Relaxed structures from a DFT study of interstitial H near the interface of nitrided SiO2 on the polar faces of 4H-SiC

They can include metastable forms and reference structures, such as a clean host or a free molecule. Learned potentials proposed many of the starting structures, and made any amorphous part.

A periodic cell (C83H4N13O62Si122, charge -1), relaxed in HSE06:
284
Lattice="11.0972 0 0 -0.4268 11.089 0 -0.4669 -0.38 26.8402" pbc="T T T"
C 7.984 0.713 0.568
C 2.025 2.08 0.735
C 3.277 7.308 0.725
C 0.193 7.963 0.718
C 10.123 2.953 0.828
C 6.329 6.53 0.777
C 1.207 5.076 0.892
N 8.368 8.801 0.92
N 5.4 9.58 0.9
N 10.538 10.984 0.927
N 5 1.391 0.954
N 7.089 3.622 1.002
N 4.188 4.299 1.004
N 9.241 5.838 1.041
N 2.443 10.263 0.973
Si 9.723 1.147 1.335
Si 5.019 7.868 1.314
Si 10.038 9.303 1.331
Si 7.097 10.021 1.284
Si 1.572 0.34 1.382
Si 6.677 1.915 1.376
Si 3.755 2.603 1.391
Si 8.039 7.091 1.431
Si 1.983 8.565 1.366
Si 4.133 10.771 1.392
Si 0.759 3.347 1.45
Si 8.769 4.149 1.461
Si 5.836 4.791 1.465
Si 2.939 5.531 1.454
Si -0.168 6.264 1.498
C 9.677 1.145 3.234
C 4.987 7.785 3.222
C 10.118 9.252 3.235
C 7.123 10.041 3.207
C 1.572 0.392 3.268
C 6.705 1.867 3.263
C 3.708 2.603 3.28
C 0.741 3.346 3.313
C 8.825 4.099 3.322
C 5.85 4.84 3.325
C 2.876 5.576 3.316
C -0.127 6.299 3.344
C 7.972 7.069 3.301
C 1.984 8.51 3.255
C 4.136 10.745 3.273
Si 6.271 0.152 3.899
Si 3.281 0.881 3.911
Si 0.294 1.616 3.903
Si 8.402 2.364 3.909
Si 5.422 3.1 3.918
Si 2.448 3.84 3.932
Si 10.541 4.572 3.943
Si 7.551 5.34 3.943
Si 4.578 6.075 3.926
Si 1.585 6.798 3.93
Si 9.682 7.55 3.927
Si 6.692 8.31 3.882
Si 3.703 9.017 3.886
Si 0.715 9.752 3.895
Si 8.831 10.499 3.868
C 6.272 0.147 5.793
C 3.285 0.882 5.798
C 0.294 1.616 5.788
C 8.407 2.36 5.795
C 5.428 3.102 5.8
C 2.443 3.843 5.808
C 10.544 4.577 5.815
C 7.553 5.334 5.816
C 4.576 6.073 5.806
C 1.583 6.8 5.811
C 9.682 7.547 5.806
C 6.69 8.292 5.783
C 3.706 9.012 5.786
C 0.721 9.745 5.785
C 8.83 10.489 5.766
Si 1.575 0.379 6.408
Si 9.685 1.118 6.405
Si 6.703 1.869 6.427
Si 3.723 2.608 6.42
Si 0.731 3.343 6.419
Si 8.828 4.093 6.418
Si 5.848 4.833 6.433
Si 2.872 5.572 6.426
Si -0.134 6.313 6.422
Si 7.973 7.059 6.432
Si 4.99 7.793 6.43
Si 2.003 8.522 6.434
Si 10.112 9.267 6.424
Si 7.124 10.007 6.419
Si 4.137 10.738 6.423
C 1.579 0.372 8.279
C 9.685 1.109 8.277
C 6.703 1.87 8.309
C 3.73 2.61 8.29
C 0.732 3.343 8.292
C 8.823 4.097 8.283
C 5.845 4.829 8.314
C 2.876 5.569 8.295
C -0.138 6.317 8.29
C 7.977 7.052 8.318
C 4.989 7.785 8.314
C 2.002 8.518 8.323
C 10.114 9.267 8.31
C 7.123 10.001 8.306
C 4.138 10.735 8.311
Si -0.12 -0.1 8.942
Si 7.981 0.635 8.94
Si 4.994 1.374 8.942
Si 2.032 2.084 8.889
Si 10.087 2.844 8.87
Si 7.128 3.6 8.943
Si 1.161 5.104 8.891
Si 9.265 5.812 8.941
Si 8.409 8.779 8.949
Si 4.142 4.333 8.952
Si 6.269 6.554 8.954
Si 3.285 7.285 8.963
Si 0.287 8.028 8.96
Si 5.417 9.501 8.953
Si 2.427 10.244 8.955
C 2.043 2.07 10.741
C 10.079 2.838 10.71
C 1.164 5.114 10.741
C -0.113 -0.095 10.839
C 7.982 0.637 10.828
C 4.99 1.374 10.827
C 7.137 3.604 10.829
C 4.147 4.332 10.848
C 9.271 5.806 10.833
C 6.272 6.551 10.842
C 8.411 8.784 10.836
C 5.411 9.489 10.845
C 2.423 10.239 10.849
C 3.277 7.274 10.858
C 0.276 8.023 10.857
Si 0.729 3.341 11.134
Si 9.702 1.144 11.436
Si 6.696 1.88 11.441
Si 8.866 4.07 11.444
Si 7.99 7.051 11.445
Si 1.588 0.396 11.503
Si 3.7 2.606 11.461
Si 5.862 4.827 11.484
Si 2.843 5.539 11.489
Si -0.119 6.278 11.498
Si 4.98 7.755 11.501
Si 1.984 8.509 11.479
Si 10.116 9.282 11.488
Si 7.116 10.003 11.461
Si 4.137 10.735 11.457
C 0.726 3.33 12.85
C 9.715 1.164 13.323
C 6.68 1.892 13.305
C 8 7.06 13.302
C 1.972 8.507 13.339
C 7.104 10.011 13.341
C 4.136 10.726 13.335
C 3.683 2.616 13.361
C 8.902 4.054 13.353
C 5.902 4.836 13.39
C 2.824 5.493 13.404
C -0.116 6.25 13.431
C 4.962 7.726 13.415
C 10.107 9.309 13.391
C 1.587 0.412 13.474
Si 6.249 0.169 13.94
Si 0.348 1.828 13.86
Si 8.406 2.362 13.918
Si 2.195 3.73 13.879
Si -0.37 4.378 13.906
Si 7.663 5.335 13.934
Si 3.677 9 13.923
Si 3.326 0.893 13.993
Si 5.415 3.134 13.989
Si 9.687 7.57 13.972
Si 6.697 8.262 13.971
Si 8.799 10.549 13.956
Si 4.539 5.962 14.053
Si 1.594 6.762 14.066
Si 0.714 9.738 14.081
C 0.702 3.227 15.151
H 6.711 8.263 15.45
O 7.943 5.459 15.538
O 3.486 9.03 15.536
O 3.63 0.984 15.613
O 8.381 2.199 15.553
O 8.535 10.749 15.584
N 6.289 0.424 15.679
N 5.367 3.111 15.749
O 4.56 5.675 15.689
N 9.516 7.742 15.674
N 1.711 6.877 15.766
N 0.734 9.442 15.818
Si 7.909 0.768 16.181
H 0.679 3.18 16.231
Si 5.042 1.474 16.283
Si 2.142 8.452 16.27
Si 9.041 6.268 16.438
O 10.362 5.364 16.645
Si 5.016 4.505 16.736
Si -0.517 8.62 16.719
H 1.592 4.722 16.794
Si 0.817 5.925 17.128
O 0.177 7.48 17.624
O 6.123 5.194 17.712
O 7.897 0.893 17.76
O 8.265 6.72 17.762
O 2.621 8.5 17.799
O 4.879 1.512 17.898
O 3.95 3.935 17.855
O 9.888 9.515 17.891
Si 6.9 6.356 18.517
Si 3.978 2.584 18.746
O 6.004 7.701 18.68
O 0.277 0.601 18.817
O 1.133 5.621 18.784
O 2.491 1.997 18.948
Si 10.037 10.399 19.214
Si 7.635 0.37 19.253
Si 2.472 8.874 19.34
O 6.015 10.358 19.312
O 2.101 10.449 19.418
Si 1.711 0.744 19.56
Si 5.539 8.848 19.722
O 8.57 10.765 19.711
O 7.411 5.833 19.955
O 3.955 8.763 19.977
O 7.46 1.705 20.146
Si 0.635 6.454 20.051
O 1.407 7.912 20.091
O 4.597 2.764 20.224
O 10.085 6.32 20.184
O -0.393 9.828 20.614
O 8.917 3.912 20.846
Si 8.784 5.547 20.762
O 6.225 8.489 21.137
O 1.394 0.903 21.159
Si 7.922 2.722 21.324
O 1.122 5.778 21.457
Si 5.115 2.627 21.738
Si 0.204 10.721 21.84
O 6.538 3.39 21.865
O 5.434 1.099 22.191
O 7.629 10.444 22.16
O 8.538 6.085 22.262
O 8.635 1.87 22.514
Si 6.625 9.232 22.491
O 10.533 0.108 22.798
O 3.991 3.156 22.761
O 1.259 9.969 22.819
Si 8.973 0.365 23.009
Si 1.264 5.833 23.035
O 5.346 9.84 23.266
O 7.349 8.176 23.431
O 1.822 4.41 23.537
Si 7.711 6.619 23.509
O 2.327 6.954 23.503
Si 5.291 0.255 23.557
O 6.364 5.741 23.7
O -0.111 6.153 23.81
O 3.736 0.233 23.908
Si 3.17 3.7 24.029
Si 2.031 10.394 24.178
O 8.616 0.039 24.574
O 4.569 7.356 24.746
O 6.139 0.882 24.81
O 4.168 4.72 24.791
O 8.604 6.556 24.839
Si 2.973 7.562 24.833
Si 5.267 5.896 24.858
O 2.544 9.093 24.962
O 1.51 0.173 25.147
O 2.633 2.576 25.067
Si 10.09 6.074 25.142
O -0.056 2.2 25.242
O 8.267 2.38 25.382
Si 7.602 0.878 25.531
O 9.95 4.493 25.511
Si 1.424 1.692 25.696
Si 9.725 2.932 25.854
O 6.091 5.877 26.24
O 2.514 6.747 26.166
O -0.327 7.165 26.171
H 0.778 4.705 26.643

A periodic cell (C83H4N13O62Si122, net moment 1 μB), relaxed in HSE06:
284
Lattice="11.0972 0 0 -0.4268 11.089 0 -0.4669 -0.38 26.8402" pbc="T T T"
C 7.985 0.709 0.568
C 2.026 2.072 0.738
C 3.281 7.302 0.721
C 0.197 7.957 0.712
C 10.125 2.948 0.829
C 6.331 6.527 0.777
C 1.209 5.07 0.893
N 8.369 8.796 0.92
N 5.401 9.575 0.9
N 10.54 10.979 0.929
N 5.003 1.386 0.956
N 7.091 3.617 1.003
N 4.19 4.294 1.005
N 9.243 5.834 1.041
N 2.446 10.259 0.974
Si 9.725 1.142 1.335
Si 5.021 7.864 1.314
Si 10.04 9.298 1.327
Si 7.099 10.016 1.283
Si 1.573 0.334 1.385
Si 6.678 1.911 1.376
Si 3.756 2.598 1.391
Si 8.041 7.086 1.431
Si 1.986 8.56 1.361
Si 4.135 10.767 1.393
Si 0.761 3.342 1.451
Si 8.771 4.145 1.461
Si 5.838 4.787 1.464
Si 2.941 5.526 1.453
Si -0.166 6.259 1.497
C 9.679 1.142 3.236
C 4.988 7.782 3.224
C 10.121 9.248 3.235
C 7.125 10.038 3.208
C 1.574 0.388 3.272
C 6.707 1.864 3.265
C 3.709 2.6 3.283
C 0.742 3.342 3.315
C 8.827 4.096 3.324
C 5.852 4.837 3.327
C 2.878 5.573 3.318
C -0.125 6.296 3.344
C 7.973 7.066 3.302
C 1.987 8.506 3.254
C 4.138 10.742 3.275
Si 6.273 0.149 3.898
Si 3.283 0.878 3.911
Si 0.295 1.613 3.903
Si 8.403 2.361 3.909
Si 5.423 3.097 3.917
Si 2.45 3.838 3.932
Si 10.543 4.569 3.942
Si 7.553 5.338 3.942
Si 4.579 6.072 3.925
Si 1.586 6.796 3.928
Si 9.684 7.547 3.925
Si 6.694 8.307 3.88
Si 3.705 9.014 3.884
Si 0.717 9.748 3.893
Si 8.833 10.495 3.866
C 6.273 0.145 5.796
C 3.287 0.881 5.802
C 0.296 1.614 5.792
C 8.409 2.358 5.798
C 5.43 3.101 5.803
C 2.444 3.842 5.812
C 10.546 4.576 5.818
C 7.554 5.333 5.819
C 4.577 6.071 5.809
C 1.584 6.798 5.814
C 9.684 7.545 5.808
C 6.691 8.291 5.785
C 3.707 9.011 5.788
C 0.723 9.744 5.787
C 8.832 10.487 5.769
Si 1.577 0.378 6.407
Si 9.686 1.117 6.404
Si 6.704 1.867 6.426
Si 3.725 2.607 6.42
Si 0.733 3.342 6.418
Si 8.83 4.091 6.416
Si 5.849 4.831 6.431
Si 2.873 5.571 6.424
Si -0.132 6.312 6.419
Si 7.975 7.059 6.429
Si 4.991 7.792 6.428
Si 2.004 8.521 6.432
Si 10.114 9.266 6.421
Si 7.125 10.006 6.417
Si 4.138 10.737 6.422
C 1.581 0.372 8.285
C 9.687 1.11 8.281
C 6.704 1.87 8.314
C 3.731 2.611 8.296
C 0.734 3.343 8.297
C 8.824 4.096 8.286
C 5.846 4.829 8.318
C 2.876 5.569 8.3
C -0.136 6.317 8.293
C 7.978 7.053 8.319
C 4.991 7.785 8.317
C 2.003 8.519 8.327
C 10.116 9.268 8.313
C 7.125 10.002 8.309
C 4.138 10.735 8.316
Si -0.119 -0.099 8.94
Si 7.984 0.636 8.939
Si 4.995 1.374 8.942
Si 2.033 2.085 8.89
Si 10.089 2.844 8.869
Si 7.129 3.6 8.941
Si 1.161 5.103 8.89
Si 9.264 5.812 8.935
Si 6.27 6.554 8.949
Si 8.41 8.78 8.946
Si 4.143 4.334 8.951
Si 3.286 7.287 8.958
Si 0.289 8.03 8.954
Si 5.418 9.503 8.951
Si 2.428 10.245 8.955
C 2.044 2.073 10.749
C 10.082 2.841 10.716
C 1.163 5.115 10.748
C -0.111 -0.091 10.844
C 7.986 0.64 10.834
C 4.992 1.375 10.835
C 7.136 3.605 10.833
C 9.268 5.808 10.833
C 6.274 6.552 10.843
C 8.413 8.787 10.838
C 5.413 9.491 10.849
C 4.146 4.335 10.857
C 3.279 7.277 10.862
C 0.278 8.026 10.86
C 2.424 10.24 10.861
Si 0.73 3.341 11.139
Si 9.706 1.149 11.438
Si 6.698 1.881 11.441
Si 8.864 4.071 11.439
Si 7.989 7.054 11.439
Si 1.589 0.401 11.503
Si 3.703 2.607 11.462
Si 5.864 4.829 11.481
Si 2.844 5.545 11.483
Si -0.125 6.282 11.48
Si 4.985 7.758 11.494
Si 1.986 8.508 11.474
Si 10.116 9.287 11.482
Si 7.118 10.007 11.458
Si 4.14 10.736 11.459
C 0.732 3.333 12.862
C 9.724 1.174 13.334
C 6.683 1.894 13.309
C 7.998 7.064 13.302
C 7.108 10.016 13.343
C 4.137 10.724 13.347
C 3.686 2.621 13.369
C 8.902 4.057 13.355
C 5.903 4.839 13.394
C 2.824 5.505 13.418
C -0.13 6.256 13.424
C 4.967 7.728 13.415
C 1.974 8.504 13.353
C 10.111 9.315 13.394
C 1.591 0.419 13.493
Si 6.255 0.172 13.944
Si 0.354 1.84 13.881
Si 8.406 2.365 13.923
Si 2.206 3.737 13.879
Si -0.374 4.386 13.893
Si 7.663 5.338 13.927
Si 3.689 8.996 13.921
Si 3.334 0.897 14.003
Si 5.42 3.136 13.99
Si 1.567 6.755 14.02
Si 9.678 7.582 13.962
Si 6.7 8.27 13.97
Si 8.801 10.559 13.953
Si 4.549 5.967 14.053
Si 0.718 9.744 14.068
C 0.721 3.287 15.172
H 6.713 8.266 15.45
O 7.95 5.458 15.537
O 3.506 8.975 15.547
O 3.639 0.98 15.624
O 8.387 2.2 15.56
O 8.545 10.749 15.584
N 6.297 0.425 15.685
O 4.53 5.677 15.693
N 9.52 7.754 15.674
N 5.371 3.115 15.75
N 1.602 6.871 15.789
N 0.753 9.408 15.817
Si 7.918 0.767 16.189
Si 5.054 1.478 16.289
H 0.69 3.244 16.258
Si 2.165 8.47 16.295
Si 9.003 6.298 16.439
H 1.787 5.065 16.593
Si 5.011 4.503 16.735
O 10.35 5.401 16.69
Si -0.571 8.695 16.717
Si 0.676 6.104 17.183
O 6.114 5.196 17.709
O 0.095 7.584 17.692
O 7.906 0.884 17.767
O 3.926 3.935 17.841
O 8.232 6.756 17.755
O 2.619 8.407 17.818
O 4.899 1.525 17.903
O 9.844 9.62 17.852
Si 6.878 6.36 18.526
O 1.108 5.621 18.716
O 5.968 7.692 18.692
O 0.261 0.646 18.835
Si 3.984 2.585 18.75
O 2.502 1.979 18.935
Si 10.019 10.444 19.223
Si 7.62 0.375 19.262
O 2.058 10.415 19.341
O 6.007 10.354 19.307
Si 2.464 8.851 19.353
Si 1.712 0.735 19.552
Si 5.53 8.851 19.736
O 8.557 10.783 19.741
O 7.417 5.827 19.945
O 3.941 8.781 19.989
O 7.433 1.712 20.143
Si 0.64 6.408 20.067
O 1.414 7.861 20.092
O 4.592 2.78 20.225
O 10.099 6.27 20.168
O -0.385 9.829 20.59
O 8.908 3.899 20.849
Si 8.779 5.529 20.768
O 6.22 8.485 21.141
O 1.435 0.871 21.155
Si 7.907 2.713 21.333
O 1.145 5.712 21.443
Si 5.107 2.623 21.745
Si 0.21 10.707 21.838
O 6.529 3.39 21.871
O 5.426 1.093 22.184
O 7.627 10.43 22.166
O 8.54 6.096 22.251
O 8.624 1.857 22.51
Si 6.62 9.224 22.502
O 10.532 0.11 22.774
O 3.978 3.147 22.759
O 1.252 9.946 22.818
Si 8.972 0.355 23.01
Si 1.269 5.804 23.037
O 5.337 9.833 23.262
O 7.34 8.163 23.437
Si 7.713 6.609 23.513
O 2.323 6.937 23.488
Si 5.286 0.25 23.556
O 1.821 4.389 23.553
O 6.375 5.72 23.7
O -0.114 6.136 23.788
O 3.729 0.223 23.899
Si 3.173 3.682 24.042
Si 2.029 10.379 24.178
O 8.622 0.032 24.575
O 4.57 7.337 24.716
O 6.143 0.875 24.801
O 4.178 4.701 24.793
O 8.615 6.548 24.833
Si 2.975 7.545 24.822
Si 5.272 5.881 24.855
O 2.546 9.075 24.952
O 1.506 0.159 25.145
O 2.641 2.555 25.075
Si 10.1 6.064 25.136
O -0.053 2.189 25.241
O 8.271 2.373 25.379
Si 7.604 0.873 25.53
O 9.959 4.485 25.506
Si 1.423 1.677 25.701
Si 9.729 2.924 25.854
O 6.092 5.881 26.238
O 2.526 6.733 26.16
O -0.316 7.154 26.163
H 0.78 4.697 26.644
